Relaxed structures from a DFT study of atomic I adsorbed on Al-terminated RuAl(100)

They can include metastable forms and reference structures, such as a clean host or a free molecule. Learned potentials proposed many of the starting structures, and made any amorphous part.

A slab (Al48IRu36), relaxed in rev-vdW-DF2 with the first 48 atoms held:
85
Lattice="10.7907 0 0 -4.1503 9.9606 0 0 0 25" pbc="T T F"
Al 0 0 6
Al 4.15 0.83 6
Al 8.3 1.66 6
Al 1.66 2.49 6
Al 5.81 3.32 6
Al -0.83 4.15 6
Al 3.32 4.98 6
Al 7.471 5.81 6
Al 0.83 6.64 6
Al 4.98 7.471 6
Al -1.66 8.3 6
Al 2.49 9.131 6
Ru 2.075 0.415 7.496
Ru 6.225 1.245 7.496
Ru -0.415 2.075 7.496
Ru 3.735 2.905 7.496
Ru 7.886 3.735 7.496
Ru 1.245 4.565 7.496
Ru 5.395 5.395 7.496
Ru -1.245 6.225 7.496
Ru 2.905 7.056 7.496
Ru 7.055 7.886 7.496
Ru 0.415 8.716 7.496
Ru 4.565 9.546 7.496
Al 0 0 8.993
Al 4.15 0.83 8.993
Al 8.3 1.66 8.993
Al 1.66 2.49 8.993
Al 5.81 3.32 8.993
Al -0.83 4.15 8.993
Al 3.32 4.98 8.993
Al 7.471 5.81 8.993
Al 0.83 6.64 8.993
Al 4.98 7.471 8.993
Al -1.66 8.3 8.993
Al 2.49 9.131 8.993
Ru 2.075 0.415 10.489
Ru 6.225 1.245 10.489
Ru -0.415 2.075 10.489
Ru 3.735 2.905 10.489
Ru 7.886 3.735 10.489
Ru 1.245 4.565 10.489
Ru 5.395 5.395 10.489
Ru -1.245 6.225 10.489
Ru 2.905 7.056 10.489
Ru 7.055 7.886 10.489
Ru 0.415 8.716 10.489
Ru 4.565 9.546 10.489
Al 4.15 0.83 11.983
Al 8.286 1.67 11.976
Al 1.671 2.483 11.968
Al 5.817 3.316 11.979
Al -0.841 4.158 11.968
Al 3.322 4.979 11.967
Al 7.471 5.81 11.983
Al 0.828 6.642 11.967
Al 4.991 7.463 11.968
Al -1.667 8.305 11.979
Al 2.479 9.137 11.968
Al -4.136 9.951 11.976
Ru -0.418 2.071 13.475
Ru 3.736 2.906 13.53
Ru 1.246 4.567 13.524
Ru 5.395 5.395 13.53
Ru -1.245 6.226 13.53
Ru 2.904 7.054 13.524
Ru 0.414 8.715 13.53
Ru 4.568 9.55 13.475
Ru 2.057 0.412 13.568
Ru 6.244 1.248 13.568
Ru 7.89 3.717 13.568
Ru 7.051 7.903 13.568
Al 4.151 0.83 14.797
Al 1.638 2.491 14.784
Al 5.807 3.322 14.813
Al -0.821 4.13 14.784
Al 3.323 4.979 14.796
Al 7.471 5.81 14.797
Al 0.827 6.642 14.796
Al 4.971 7.491 14.784
Al -1.657 8.298 14.813
Al 2.512 9.13 14.784
Al 10.741 0.034 14.899
Al 8.35 1.627 14.902
I 9.538 0.834 17.422

A slab (Al48IRu36), relaxed in rev-vdW-DF2 with the first 48 atoms held:
85
Lattice="10.7907 0 0 -4.1503 9.9606 0 0 0 25" pbc="T T F"
Al 0 0 6
Al 4.15 0.83 6
Al 8.3 1.66 6
Al 1.66 2.49 6
Al 5.81 3.32 6
Al -0.83 4.15 6
Al 3.32 4.98 6
Al 7.471 5.81 6
Al 0.83 6.64 6
Al 4.98 7.471 6
Al -1.66 8.3 6
Al 2.49 9.131 6
Ru 2.075 0.415 7.496
Ru 6.225 1.245 7.496
Ru -0.415 2.075 7.496
Ru 3.735 2.905 7.496
Ru 7.886 3.735 7.496
Ru 1.245 4.565 7.496
Ru 5.395 5.395 7.496
Ru -1.245 6.225 7.496
Ru 2.905 7.056 7.496
Ru 7.055 7.886 7.496
Ru 0.415 8.716 7.496
Ru 4.565 9.546 7.496
Al 0 0 8.993
Al 4.15 0.83 8.993
Al 8.3 1.66 8.993
Al 1.66 2.49 8.993
Al 5.81 3.32 8.993
Al -0.83 4.15 8.993
Al 3.32 4.98 8.993
Al 7.471 5.81 8.993
Al 0.83 6.64 8.993
Al 4.98 7.471 8.993
Al -1.66 8.3 8.993
Al 2.49 9.131 8.993
Ru 2.075 0.415 10.489
Ru 6.225 1.245 10.489
Ru -0.415 2.075 10.489
Ru 3.735 2.905 10.489
Ru 7.886 3.735 10.489
Ru 1.245 4.565 10.489
Ru 5.395 5.395 10.489
Ru -1.245 6.225 10.489
Ru 2.905 7.056 10.489
Ru 7.055 7.886 10.489
Ru 0.415 8.716 10.489
Ru 4.565 9.546 10.489
Al 10.788 0.001 11.972
Al 4.149 0.829 11.971
Al 8.3 1.66 11.971
Al 1.659 2.486 11.973
Al 5.811 3.32 11.97
Al -0.829 4.154 11.974
Al 3.32 4.981 11.971
Al 7.471 5.812 11.971
Al 0.833 6.638 11.972
Al 4.984 7.473 11.973
Al -1.661 8.301 11.983
Al 2.487 9.128 11.974
Ru 2.077 0.397 13.529
Ru 6.224 1.246 13.532
Ru -0.418 2.079 13.535
Ru 3.737 2.904 13.53
Ru 7.884 3.737 13.532
Ru 1.248 4.562 13.536
Ru 5.397 5.395 13.53
Ru -1.246 6.244 13.529
Ru 2.909 7.054 13.536
Ru 7.073 7.891 13.53
Ru 0.398 8.71 13.528
Ru 4.561 9.547 13.535
Al 4.142 0.817 14.794
Al 8.3 1.661 14.8
Al 1.664 2.468 14.792
Al 5.81 3.32 14.8
Al -0.833 4.172 14.792
Al 3.321 4.979 14.8
Al 7.479 5.823 14.795
Al 0.822 6.646 14.797
Al 5.002 7.476 14.792
Al 2.469 9.126 14.792
Al -4.143 9.956 14.797
Al -1.661 8.301 14.989
I -1.659 8.3 17.634
